Relaxed structures from a DFT study of an O vacancy near the interface of amorphous Al2O3 on amorphous InGa3Zn2O8

They can include metastable forms and reference structures, such as a clean host or a free molecule. Learned potentials proposed many of the starting structures, and made any amorphous part.

A periodic cell (Al52Ga30In10O157Zn20, charge +1, net moment 1 μB), relaxed in HSE06:
269
Lattice="11 0 0 0 11 0 0 0 25.3497" pbc="T T T"
Ga 8.39 3.905 0.264
O 7.817 9.369 0.301
O 0.268 9.944 0.296
In 2.515 3.948 0.446
Zn 7.118 0.211 0.534
Zn 3.566 0.826 0.557
Ga 5.551 5.216 0.967
O 5.844 7.178 0.952
Ga 3.261 7.361 1.043
Ga 9.578 9.123 0.968
O 3.7 5.539 1.101
O 5.787 3.11 1.223
O 8.921 5.489 1.17
In 10.918 6.199 1.192
O 1.43 7.76 1.206
O 3.345 10.169 1.497
O 9.039 2.852 1.628
O 2.986 2.339 1.698
Zn 10.975 2.907 1.714
O 0.395 1.005 1.775
Zn 1.511 9.841 1.887
O 6.045 0.207 2.248
O 9.017 10.521 2.224
O 0.801 4.549 2.339
O 9.881 7.788 2.36
Ga 6.005 2.03 2.65
O 3.943 7.975 2.711
O 5.942 5.428 2.818
Zn 8.359 6.349 2.87
Ga 5.632 7.264 3.036
Ga 4.301 10.146 3.029
Ga 10.342 0.388 3.177
O 7.29 7.9 3.349
Zn 8.688 3.53 3.352
Ga 2.837 1.958 3.477
In 7.418 9.938 3.468
O 0.468 9.857 3.591
O 7.289 2.251 3.93
O 4.655 2.474 3.915
Ga 10.812 8.105 3.939
O 3.055 0.206 3.986
Zn 4.796 4.519 4.001
O 1.134 6.829 3.96
Ga 1.35 4.892 4.068
O 9.978 1.819 4.313
O 5.511 9.773 4.346
O 8.672 5.113 4.354
Zn 2.947 7.329 4.436
O 1.773 2.918 4.56
O 3.14 5.207 4.723
Zn 1.964 9.986 4.991
O 8.651 10.616 5.021
O 4.896 7.296 5.061
Ga 8.29 1.438 5.304
Ga 5.458 2.356 5.641
O 10.053 7.974 5.585
O 5.894 4.167 5.682
Zn 10.716 2.918 5.822
O 0.54 4.702 5.768
Ga 5.175 8.889 6.004
O 6.657 1.123 6.259
In 7.781 4.923 6.263
Zn 4.755 5.939 6.401
In 2.446 3.891 6.507
O 8.787 2.784 6.556
Zn 10.76 6.312 6.579
O 0.912 10.253 6.563
O 3.967 2.384 6.749
In 8.974 9.366 6.665
O 4.611 10.421 6.943
O 6.891 9.022 6.984
O 0.964 2.493 7.422
O 1.34 7.059 7.446
Zn 1.664 0.687 7.521
O 9.184 5.735 7.46
O 6.285 6.021 7.587
O 3.639 5.092 7.747
Ga 0.907 8.777 7.718
Ga 6.395 10.776 7.656
O 4.271 8.011 7.803
O 8.489 0.024 8.133
O 10.131 8.865 8.387
Ga 4.386 1.919 8.474
In 7.991 2.228 8.509
Ga 3.863 9.742 8.557
Zn 2.852 6.729 8.707
O 3.133 0.658 8.827
O 6.072 1.268 8.796
Ga 5.394 4.808 8.892
In 6.136 7.73 8.855
O 7.103 4.033 8.997
O 2.084 9.368 8.961
Ga 0.345 2.69 9.193
Zn 8.804 5.131 9.239
O 5.635 9.794 9.429
O 9.63 3.205 9.522
O 0.167 0.816 9.607
O 4.427 3.303 9.656
O 1.562 3.92 9.841
Ga 9.51 10.915 9.776
O 7.826 7.296 9.929
Ga 9.55 7.902 9.867
O 4.9 6.261 9.972
O 10.141 6.246 10.3
Zn 1.861 10.966 10.258
Zn 6.279 0.321 10.612
O 8.207 1.05 10.557
O 2.209 6.862 10.686
Ga 3.03 3.329 10.841
O 9.773 9.456 10.95
In 0.747 5.385 11.207
O 2.986 9.81 11.321
O 2.382 1.705 11.456
In 9.152 2.623 11.689
Zn 7.782 6.336 11.74
Ga 4.358 6.361 11.752
Ga 2.205 8.298 11.905
O 5.289 1.051 12.091
O 10.971 3.556 12.077
O 8.176 4.482 12.128
O 3.525 4.642 12.052
O 6.018 6.969 12.362
Zn 3.628 0.182 12.507
O 10.269 1.067 12.802
Ga 1.047 1.527 12.782
Ga 9.833 9.094 12.825
O 8.459 7.86 12.942
O 3.472 7.474 13.008
O 0.61 8.32 12.96
O 0.674 5.646 13.297
Ga 6.177 1.883 13.433
O 1.944 0.053 13.51
Ga 6.701 8.26 13.531
O 8.022 2.124 13.606
O 5.989 3.691 13.693
Zn 4.111 4.149 13.786
Al 7.823 4.113 13.824
O 6.552 10.054 13.785
Al 0.15 4.067 13.851
O 1.369 2.784 14.028
Al 0.717 7.071 14.264
O 9.706 10.028 14.408
Ga 9.438 0.953 14.566
O 9.526 4.044 14.591
O 7.495 5.625 14.794
Al 3.738 7.513 14.84
O 4.202 5.719 15.032
O 5.523 1.38 15.137
O 5.775 7.627 15.096
O 3.382 9.317 15.1
Al 2.02 10.485 15.146
O 2.089 6.828 15.287
O 10.332 7.297 15.295
Al 6.479 10.856 15.322
O 3.308 3.446 15.522
Al 5.879 5.806 15.633
Al 8.781 6.506 15.724
Al 1.502 2.523 15.809
O 8.075 0.391 15.905
O 10.552 1.923 15.866
O 0.835 4.304 15.853
Al 2.535 5.148 15.864
Al 9.968 9.007 15.903
O 2.32 0.964 16.05
O 0.688 9.669 16.036
O 8.296 8.231 16.096
Al 4.816 2.722 16.181
Al 9.853 3.586 16.375
O 5.85 4.147 16.494
O 5.762 9.818 16.527
Al 6.622 8.231 16.736
Al 4.094 9.371 16.735
O 9.042 5.207 16.936
O 8.157 2.897 16.965
O 4.09 7.658 17.012
O 6.733 6.395 17.182
Al 7.374 4.446 17.366
Al 8.048 1.233 17.468
O 2.632 5.317 17.609
O 4.383 1.968 17.674
O 2.948 10.209 17.655
O 1.622 2.588 17.762
Al 1.187 9.635 17.767
Al 2.759 1.042 17.908
O 10.278 9.137 18.131
O 10.41 3.5 18.193
Al 2.93 6.988 18.151
O 1.477 7.975 18.244
O 6.621 0.651 18.339
Al 1.27 4.352 18.356
O 9.446 0.836 18.479
Al 0.01 1.827 18.522
O 6.916 8.561 18.465
O 0.984 0.232 18.577
O 0.21 5.752 18.629
Al 7.332 6.861 18.93
Al 9.546 5.088 18.956
Al 10.833 7.466 18.966
O 7.583 4.813 19.091
O 9.077 6.89 19.086
Al 5.217 1.592 19.22
Al 9.539 10.269 19.343
Al 6.465 10.099 19.369
O 3.482 0.96 19.671
O 4.824 9.383 19.685
O 3.556 6.814 19.777
O 1.987 4.259 20.076
O 6.069 6.489 20.131
O 0.566 1.921 20.232
O 6.021 2.963 20.151
O 8.039 10.078 20.225
Al 1.071 0.167 20.458
Al 6.239 4.745 20.544
O 5.811 0.511 20.638
O 2.199 9.755 20.614
O 9.85 4.727 20.686
O 0.259 7.531 20.691
Al 4.992 7.863 20.662
Al 3.861 10.506 20.667
Al 3.023 5.522 20.829
O 10.52 10.352 20.769
Al 1.388 3.049 21.241
Al 6.645 1.875 21.486
O 4.457 4.674 21.465
Al 0.113 5.854 21.521
Al 1.804 8.162 21.547
O 6.293 8.635 21.698
O 1.862 6.259 21.923
O 3.674 8.149 21.926
Al 7.694 9.585 21.891
O 8.322 2.363 21.998
O 7.266 4.899 22.063
O 1.085 0.433 22.246
O 2.776 2.473 22.246
Al 8.961 4.229 22.165
O 0.477 3.973 22.396
O 3.993 10.933 22.486
Al 10.709 10.209 22.58
Al 4.206 3.415 22.688
O 9.182 9.077 22.716
O 9.881 6.051 22.785
O 7.199 0.087 22.882
O 5.701 2.487 22.862
Al 2.553 0.845 23.005
O 0.892 8.862 23.048
Al 8.518 1.365 23.48
Al 6.667 5.762 23.491
Al 9.335 7.498 23.54
Al 4.269 7.916 23.538
Al 5.467 10.751 23.476
O 5.118 6.432 23.677
O 10.034 0.503 23.865
O 9.315 3.796 23.964
O 7.679 7.111 24.047
Al 0.083 3.986 24.072
O 5.44 9.134 24.226
O 4.095 3.456 24.459
O 2.119 0.616 24.652
O 2.919 8.033 24.669
Al 5.8 2.616 24.764
Al 1.089 8.449 24.795
O 5.267 0.822 24.897
O 7.586 1.914 24.891
O 6.691 4.552 24.867
O 0.97 5.182 25.002
O 10.311 7.756 25.001
O 0.547 2.633 25.109
Al 6.663 8.149 25.085
Al 0.418 0.793 25.221

A periodic cell (Al52Ga30In10O157Zn20, charge +1, net moment 1 μB), relaxed in HSE06:
269
Lattice="11 0 0 0 11 0 0 0 25.3497" pbc="T T T"
O 7.84 9.356 0.23
Ga 8.394 3.89 0.26
O 0.246 9.945 0.252
In 2.509 3.953 0.453
Zn 7.272 0.244 0.578
Zn 3.584 0.851 0.557
Ga 5.536 5.13 0.932
O 5.989 7.088 0.862
Ga 9.574 9.104 0.928
O 3.7 5.561 1.09
Ga 3.17 7.359 1.085
O 5.782 3.119 1.211
O 8.904 5.47 1.192
In 10.889 6.182 1.176
O 1.37 7.759 1.219
O 3.276 10.223 1.502
O 9.023 2.843 1.647
O 2.967 2.346 1.707
Zn 10.97 2.907 1.724
O 0.361 0.989 1.75
Zn 1.437 9.991 1.867
O 6.162 0.274 2.195
O 8.974 10.527 2.152
O 0.801 4.556 2.345
O 9.837 7.781 2.338
O 4.041 8.046 2.614
Ga 5.991 2.046 2.658
Ga 5.68 7.266 2.733
O 5.89 5.421 2.797
Zn 8.361 6.366 2.912
Ga 10.26 0.404 3.148
Ga 4.119 9.968 3.076
Zn 8.677 3.548 3.372
O 7.222 7.904 3.396
In 7.368 9.96 3.429
Ga 2.832 1.941 3.49
O 0.383 9.879 3.554
O 4.63 2.501 3.916
Ga 10.792 8.11 3.899
O 2.967 0.173 4.004
O 7.221 2.331 4
Zn 4.736 4.591 4.025
O 1.102 6.827 4.031
Ga 1.345 4.886 4.085
O 9.931 1.846 4.272
O 5.465 9.879 4.314
O 8.655 5.131 4.384
O 1.73 2.89 4.554
O 3.096 5.165 4.853
Zn 1.772 10.094 5.028
O 8.62 10.639 4.966
Ga 8.264 1.449 5.305
Zn 2.537 7.317 5.278
O 4.485 7.488 5.362
O 9.971 7.977 5.521
Ga 5.497 2.402 5.622
O 5.87 4.241 5.696
Zn 10.743 2.876 5.806
O 0.525 4.683 5.788
Ga 5.195 9.042 5.951
O 6.649 1.134 6.298
In 7.759 4.941 6.309
Zn 4.747 5.96 6.448
In 2.45 3.845 6.531
Zn 10.696 6.327 6.459
O 0.623 10.338 6.539
O 8.812 2.773 6.551
In 8.964 9.41 6.639
O 4.017 2.41 6.756
O 6.866 9.073 6.958
O 1.464 7.166 7.114
O 4.571 10.389 7.05
O 0.976 2.457 7.442
O 9.2 5.745 7.465
O 6.25 6.1 7.63
Ga 0.835 8.801 7.616
Zn 1.553 0.576 7.681
Ga 6.365 10.77 7.735
O 3.606 5.105 7.803
O 8.529 0.015 8.172
O 4.119 8.027 8.279
O 10.097 8.697 8.306
Ga 4.406 1.932 8.478
In 8.008 2.218 8.479
Ga 3.799 9.789 8.717
O 6.097 1.306 8.825
Zn 2.788 6.693 8.752
O 1.896 9.602 8.831
O 3.156 0.7 8.903
O 7.109 4.044 8.86
Ga 5.389 4.814 8.905
In 6.073 7.756 8.962
Ga 0.335 2.729 9.184
Zn 8.792 5.12 9.228
O 9.618 3.224 9.529
O 5.705 9.862 9.474
O 0.145 0.871 9.651
O 4.439 3.31 9.676
Ga 9.502 10.951 9.825
O 1.55 3.945 9.858
Ga 9.523 7.903 9.857
O 7.792 7.363 9.979
O 5 6.172 10.105
Zn 1.821 0.036 10.319
O 10.033 6.228 10.368
Zn 6.31 0.353 10.644
O 8.212 1.075 10.596
O 1.992 6.909 10.578
Ga 3.032 3.351 10.842
O 9.819 9.463 10.93
In 0.68 5.379 11.222
O 3.008 9.778 11.208
O 2.39 1.722 11.471
In 9.166 2.626 11.709
Zn 7.881 6.344 11.748
Ga 2.22 8.261 11.837
Ga 4.517 6.284 11.862
O 5.295 1.044 12.119
O 10.982 3.544 12.108
O 8.183 4.468 12.14
O 3.524 4.641 12.083
Zn 3.642 0.147 12.459
O 6.127 6.93 12.464
O 10.288 1.05 12.811
Ga 1.061 1.533 12.795
Ga 9.893 9.119 12.822
O 3.509 7.46 12.941
O 8.538 7.87 12.962
O 0.66 8.338 12.959
O 0.657 5.658 13.304
O 1.972 0.029 13.471
Ga 6.193 1.873 13.453
O 8.039 2.118 13.628
Ga 6.793 8.263 13.581
O 5.997 3.683 13.701
Zn 4.103 4.093 13.802
Al 7.832 4.109 13.837
O 6.601 10.054 13.804
Al 0.174 4.074 13.885
O 1.397 2.784 14.036
Al 0.731 7.087 14.264
O 9.734 10.028 14.422
Ga 9.456 0.945 14.579
O 9.539 4.043 14.605
O 7.515 5.618 14.811
Al 3.766 7.51 14.795
O 4.224 5.717 15.002
O 5.792 7.628 15.108
O 3.416 9.308 15.074
Al 2.048 10.476 15.12
O 5.549 1.376 15.159
O 2.123 6.833 15.257
O 10.362 7.297 15.32
Al 6.507 10.854 15.34
O 3.329 3.443 15.538
Al 5.893 5.808 15.633
Al 8.807 6.501 15.729
Al 1.525 2.523 15.813
O 0.863 4.313 15.835
O 8.101 0.386 15.923
O 10.571 1.925 15.871
Al 2.559 5.159 15.856
Al 9.989 9.006 15.926
O 2.337 0.956 16.029
O 0.724 9.659 16.016
O 8.304 8.223 16.084
Al 4.838 2.719 16.192
Al 9.853 3.576 16.381
O 5.859 4.151 16.5
O 5.782 9.813 16.535
Al 6.636 8.223 16.746
Al 4.116 9.357 16.718
O 9.058 5.204 16.945
O 8.163 2.899 16.971
O 4.112 7.651 17.018
O 6.746 6.389 17.19
Al 7.383 4.454 17.369
Al 8.06 1.235 17.479
O 2.647 5.322 17.602
O 2.973 10.203 17.634
O 4.393 1.962 17.676
Al 1.216 9.633 17.744
O 1.643 2.586 17.75
Al 2.775 1.031 17.897
O 10.284 9.137 18.089
O 10.432 3.495 18.184
Al 2.948 6.99 18.153
O 1.49 7.975 18.232
O 6.631 0.649 18.34
Al 1.288 4.351 18.349
O 9.466 0.838 18.475
Al 0.03 1.822 18.51
O 6.94 8.558 18.47
O 1.006 0.226 18.556
O 0.226 5.749 18.614
Al 9.563 5.087 18.946
Al 7.348 6.858 18.938
Al 10.851 7.462 18.953
O 7.597 4.813 19.093
O 9.095 6.891 19.084
Al 5.224 1.585 19.218
Al 9.556 10.266 19.325
Al 6.477 10.093 19.371
O 3.486 0.949 19.667
O 4.836 9.376 19.682
O 3.563 6.815 19.78
O 6.027 2.958 20.138
O 1.997 4.257 20.069
O 6.076 6.485 20.129
O 0.59 1.912 20.217
O 8.059 10.093 20.215
Al 1.101 0.158 20.44
Al 6.248 4.738 20.534
O 5.814 0.506 20.634
O 2.221 9.743 20.604
O 9.872 4.713 20.67
O 0.283 7.52 20.675
Al 5.006 7.861 20.669
O 10.551 10.337 20.741
Al 3.881 10.501 20.669
Al 3.038 5.516 20.825
Al 1.405 3.038 21.233
Al 6.648 1.874 21.478
O 4.469 4.668 21.457
Al 0.138 5.839 21.501
Al 1.822 8.154 21.54
O 6.317 8.638 21.678
O 1.879 6.249 21.922
O 3.686 8.142 21.935
Al 7.71 9.594 21.879
O 8.329 2.36 21.98
O 7.281 4.887 22.041
Al 8.975 4.226 22.149
O 1.107 0.424 22.23
O 2.792 2.47 22.242
O 0.49 3.958 22.388
O 4.006 10.926 22.485
Al 10.729 10.205 22.556
Al 4.213 3.421 22.69
O 9.203 9.08 22.689
O 9.909 6.038 22.761
O 7.203 0.086 22.875
O 5.708 2.494 22.852
Al 2.568 0.842 23.002
O 0.901 8.853 23.035
Al 8.522 1.361 23.455
Al 6.674 5.741 23.469
Al 9.358 7.493 23.494
Al 5.473 10.746 23.494
Al 4.251 7.894 23.556
O 5.13 6.424 23.656
O 10.044 0.511 23.83
O 9.32 3.806 23.955
O 7.702 7.096 23.971
Al 0.087 3.991 24.061
O 5.432 9.117 24.218
O 4.102 3.477 24.462
O 2.117 0.638 24.648
Al 5.812 2.602 24.747
O 2.9 8.015 24.687
O 6.702 4.519 24.831
Al 1.078 8.443 24.79
O 5.257 0.838 24.881
O 7.609 1.914 24.875
O 0.972 5.183 24.997
O 10.309 7.737 24.975
Al 6.702 8.14 25.002
O 0.528 2.642 25.113
Al 0.406 0.806 25.184

A periodic cell (Al52Ga30In10O157Zn20), relaxed in HSE06:
269
Lattice="11 0 0 0 11 0 0 0 25.3497" pbc="T T T"
Ga 8.366 3.956 0.231
O 7.79 9.386 0.3
O 0.291 9.92 0.329
In 2.497 3.893 0.395
Zn 7.093 0.222 0.562
Zn 3.548 0.773 0.568
O 5.591 7.178 0.728
Ga 5.52 5.235 0.967
Ga 3.396 7.308 1.004
Ga 9.56 9.137 0.98
O 3.665 5.442 1.092
O 8.906 5.53 1.137
O 5.764 3.148 1.19
In 10.937 6.208 1.24
O 1.483 7.716 1.188
O 3.38 10.123 1.548
O 9.003 2.902 1.596
O 2.966 2.307 1.681
Zn 10.938 2.902 1.695
O 0.357 1.019 1.763
Zn 1.553 9.662 1.915
O 6.023 0.283 2.322
O 9.002 10.513 2.264
O 0.727 4.528 2.373
O 9.862 7.812 2.361
Ga 6.005 2.131 2.646
O 5.948 5.502 2.796
Zn 8.284 6.411 2.793
O 3.866 7.801 2.756
O 7.209 7.982 3.071
Ga 4.332 10.328 3.06
Ga 10.371 0.364 3.185
Zn 8.685 3.679 3.281
Ga 5.554 7.306 3.299
Ga 2.809 2.009 3.471
In 7.37 9.947 3.537
O 0.507 9.833 3.614
O 7.321 2.392 3.868
O 4.63 2.579 3.881
O 0.985 6.799 3.945
O 3.039 0.282 4.022
Zn 4.733 4.641 3.977
Ga 10.725 8.126 3.975
Ga 1.288 4.892 4.093
O 10.016 1.812 4.313
O 8.659 5.232 4.32
O 5.414 9.669 4.349
Zn 2.782 7.371 4.41
O 1.782 2.968 4.585
O 3.076 5.296 4.73
Zn 2.059 9.858 5.014
O 8.611 10.667 5.033
O 5.122 7.212 5.135
Ga 8.291 1.513 5.207
Ga 5.402 2.462 5.607
O 10.023 8.059 5.641
O 5.877 4.239 5.656
O 0.503 4.704 5.812
Ga 4.339 8.818 5.843
Zn 10.699 2.905 5.862
O 6.572 1.13 6.033
In 7.786 4.967 6.23
O 8.719 2.843 6.49
In 2.419 3.93 6.539
Zn 4.785 5.928 6.465
Zn 10.747 6.362 6.593
O 0.958 10.259 6.576
O 3.964 2.401 6.769
In 9.099 9.561 6.762
O 4.455 10.388 6.934
O 7.108 9.201 7.287
Ga 6.222 10.787 7.281
O 0.974 2.472 7.442
Zn 1.79 0.701 7.457
O 9.187 5.729 7.46
O 1.338 7.062 7.473
O 6.327 6.004 7.655
O 3.641 5.082 7.772
O 4.221 8.001 7.756
Ga 0.947 8.792 7.75
O 8.981 0.282 8.094
Ga 4.45 1.913 8.484
In 8.056 2.181 8.484
O 10.197 8.868 8.451
O 6.124 1.123 8.636
Zn 2.872 6.715 8.718
Ga 3.866 9.72 8.659
In 6.193 7.819 8.768
O 3.157 0.702 8.868
O 7.143 3.968 9.044
Ga 5.474 4.824 8.955
O 2.09 9.394 9.015
Ga 0.396 2.684 9.232
Zn 8.829 5.098 9.226
O 9.669 3.2 9.511
O 5.46 9.673 9.631
O 4.519 3.285 9.678
O 1.627 3.933 9.835
Ga 9.628 10.958 9.824
O 0.253 0.901 9.854
Ga 9.546 7.915 9.886
O 4.908 6.289 9.97
O 7.821 7.331 9.953
O 10.117 6.24 10.325
Zn 1.908 10.996 10.307
Zn 6.288 0.215 10.548
O 8.201 1.004 10.556
O 2.186 6.891 10.677
Ga 3.097 3.351 10.841
O 9.806 9.467 10.985
In 0.769 5.404 11.165
O 2.974 9.829 11.384
O 2.475 1.77 11.552
In 9.138 2.591 11.655
Zn 7.834 6.33 11.724
Ga 4.425 6.377 11.757
Ga 2.219 8.296 11.921
O 10.979 3.541 11.987
O 3.564 4.673 12.048
O 5.342 1.025 12.054
O 8.222 4.468 12.143
O 6.074 6.919 12.405
Zn 3.667 0.207 12.524
O 10.296 1.113 12.844
Ga 1.083 1.565 12.81
Ga 9.861 9.088 12.843
O 3.508 7.471 13.002
O 8.501 7.841 12.965
O 0.637 8.316 12.995
O 0.631 5.639 13.281
Ga 6.196 1.867 13.404
O 1.968 0.099 13.54
Ga 6.741 8.241 13.541
O 8.036 2.123 13.614
O 6.003 3.676 13.675
Al 0.063 4.052 13.702
Al 7.831 4.095 13.828
Zn 4.132 4.156 13.782
O 6.579 10.034 13.787
O 1.294 2.858 14.08
Al 0.717 7.048 14.274
O 9.727 10.025 14.425
Ga 9.456 0.951 14.584
O 9.553 4.036 14.606
O 7.514 5.607 14.8
Al 3.753 7.502 14.838
O 4.226 5.713 15.04
O 5.53 1.367 15.114
O 5.793 7.617 15.101
O 3.383 9.305 15.1
Al 2.029 10.488 15.159
O 2.104 6.783 15.27
O 10.348 7.283 15.323
Al 6.492 10.847 15.314
O 3.32 3.436 15.508
Al 5.9 5.796 15.634
Al 8.789 6.497 15.739
Al 1.474 2.52 15.85
O 8.085 0.382 15.906
O 10.56 1.91 15.902
Al 2.579 5.13 15.896
Al 9.981 8.998 15.925
O 0.701 9.663 16.046
O 2.322 0.97 16.057
O 0.883 4.285 16.125
O 8.302 8.222 16.098
Al 4.824 2.703 16.169
Al 9.875 3.577 16.401
O 5.862 4.129 16.484
O 5.77 9.812 16.519
Al 6.626 8.222 16.737
Al 4.103 9.371 16.734
O 9.044 5.189 16.938
O 8.162 2.878 16.961
O 4.102 7.66 17.012
O 6.744 6.381 17.18
Al 7.382 4.424 17.365
Al 8.053 1.216 17.474
O 2.705 5.322 17.636
O 2.949 10.207 17.646
O 4.398 1.953 17.667
O 1.626 2.538 17.813
Al 1.196 9.626 17.777
Al 2.768 1.036 17.921
O 10.275 9.116 18.117
O 10.387 3.473 18.224
Al 1.246 4.357 18.231
Al 2.952 6.993 18.164
O 1.488 7.966 18.247
O 6.626 0.623 18.335
O 9.447 0.817 18.484
Al 0.011 1.812 18.547
O 6.916 8.543 18.466
O 0.97 0.204 18.601
O 0.194 5.75 18.579
Al 7.332 6.843 18.934
Al 9.551 5.073 18.962
Al 10.835 7.447 18.96
O 7.586 4.794 19.088
O 9.074 6.877 19.096
Al 5.23 1.56 19.215
Al 9.545 10.249 19.34
Al 6.463 10.072 19.386
O 3.502 0.935 19.667
O 4.811 9.365 19.662
O 3.556 6.82 19.794
O 1.935 4.271 20.037
O 6.052 2.924 20.136
O 6.056 6.46 20.114
O 8.049 10.069 20.219
O 0.539 1.894 20.263
Al 1.046 0.147 20.477
Al 6.228 4.714 20.527
O 5.824 0.477 20.634
O 2.176 9.747 20.601
O 9.855 4.721 20.692
O 0.268 7.503 20.684
Al 4.988 7.844 20.655
Al 3.845 10.469 20.667
Al 3.008 5.493 20.796
O 10.507 10.316 20.782
Al 1.368 3.065 21.21
O 4.439 4.601 21.384
Al 6.665 1.838 21.478
Al 0.123 5.839 21.54
Al 1.805 8.15 21.543
O 6.316 8.62 21.636
O 1.885 6.252 21.923
O 3.667 8.218 21.902
Al 7.699 9.575 21.883
O 8.333 2.345 22
O 7.262 4.879 22.044
O 2.746 2.458 22.215
Al 8.949 4.213 22.153
O 1.066 0.394 22.267
O 0.487 3.988 22.398
O 3.983 10.954 22.474
Al 4.198 3.377 22.64
Al 10.699 10.177 22.598
O 9.171 9.061 22.73
O 5.694 2.448 22.841
O 9.877 6.05 22.794
O 7.199 0.086 22.866
Al 2.534 0.843 23
O 0.883 8.829 23.053
Al 6.641 5.771 23.45
O 5.072 6.394 23.439
Al 8.518 1.355 23.493
Al 4.264 7.905 23.501
Al 5.458 10.775 23.459
Al 9.319 7.486 23.565
O 10.024 0.476 23.892
O 9.306 3.783 23.949
O 7.645 7.117 24.049
Al 0.071 3.984 24.07
O 5.44 9.142 24.154
O 4.077 3.416 24.409
O 2.933 8.006 24.648
O 2.121 0.596 24.654
Al 5.782 2.615 24.745
O 6.667 4.574 24.835
Al 1.103 8.411 24.801
O 5.261 0.808 24.914
O 7.563 1.907 24.885
O 0.939 5.168 25.022
O 10.3 7.758 25.019
O 0.555 2.617 25.088
Al 6.628 8.178 25.072
Al 0.422 0.765 25.243
